Relaxed structures: Mo0.25W0.75Se2 on ZrSSe

In the stack, the two sheets are strained by up to about 3% to share a cell.

The stack (Mo4S13Se45W12Zr13), relaxed in r2SCAN+rVV10:
87
Lattice="13.3473 0 0 -6.6736 11.5591 0 0 0 23.8237" pbc="T T F"
S 7.702 0.296 6.985
S 4.106 1.188 6.985
S 0.513 2.074 6.985
S 10.267 2.963 6.985
S 6.674 3.853 6.985
S 3.079 4.741 6.985
S -0.513 5.631 6.985
S 9.24 6.521 6.985
S 5.648 7.409 6.985
S 2.052 8.299 6.985
S -1.54 9.187 6.985
S -5.134 10.078 6.985
S 4.622 10.967 6.985
Zr 0 0 8.389
Zr 9.753 0.89 8.389
Zr 6.16 1.779 8.388
Zr 2.567 2.668 8.39
Zr -1.027 3.557 8.389
Zr 8.726 4.446 8.388
Zr 5.134 5.335 8.388
Zr 1.541 6.225 8.388
Zr -2.053 7.112 8.388
Zr 7.701 8.002 8.389
Zr 4.107 8.892 8.388
Zr 0.513 9.781 8.388
Zr -3.081 10.67 8.388
Se 2.054 0.596 10.024
Se 11.808 1.481 10.025
Se 8.217 2.373 10.022
Se 4.622 3.261 10.024
Se 1.023 4.147 10.023
Se -2.571 5.04 10.022
Se 7.186 5.928 10.025
Se 3.592 6.811 10.02
Se -0.003 7.705 10.012
Se -3.597 8.6 10.019
Se 6.161 9.483 10.024
Se 2.571 10.37 10.016
Se -1.023 11.266 10.014
Se 0.311 2.099 13.498
Se 3.647 2.095 13.504
Se 6.979 2.098 13.503
Se 10.319 2.098 13.504
Se -1.352 4.985 13.503
Se 1.981 4.988 13.503
Se 5.317 4.986 13.499
Se 8.651 4.984 13.499
Se -3.024 7.873 13.507
Se 0.313 7.878 13.517
Se 3.647 7.883 13.505
Se 6.985 7.875 13.503
Se -4.693 10.76 13.501
Se -1.362 10.761 13.511
Se 1.976 10.767 13.51
Se 5.312 10.767 13.5
Mo 0.31 0.17 15.156
W 3.645 0.162 15.159
Mo 6.982 0.171 15.161
W 10.32 0.164 15.158
W -1.352 3.063 15.156
W 1.972 3.063 15.156
W 5.32 3.064 15.157
W 8.645 3.063 15.157
Mo -3.026 5.947 15.159
W 0.312 5.942 15.16
W 6.984 5.942 15.156
Mo 3.648 5.951 15.158
W -4.689 8.841 15.158
W -1.365 8.841 15.162
W 1.986 8.844 15.162
W 5.31 8.844 15.157
Se 0.31 2.098 16.811
Se 3.647 2.097 16.808
Se 6.983 2.099 16.813
Se 10.321 2.097 16.808
Se -1.357 4.985 16.813
Se 1.977 4.985 16.813
Se 5.316 4.985 16.812
Se 8.65 4.985 16.812
Se -3.027 7.877 16.814
Se 0.311 7.876 16.812
Se 3.648 7.878 16.813
Se 6.984 7.876 16.808
Se -4.695 10.765 16.812
Se -1.361 10.765 16.815
Se 1.98 10.766 16.814
Se 5.314 10.765 16.812
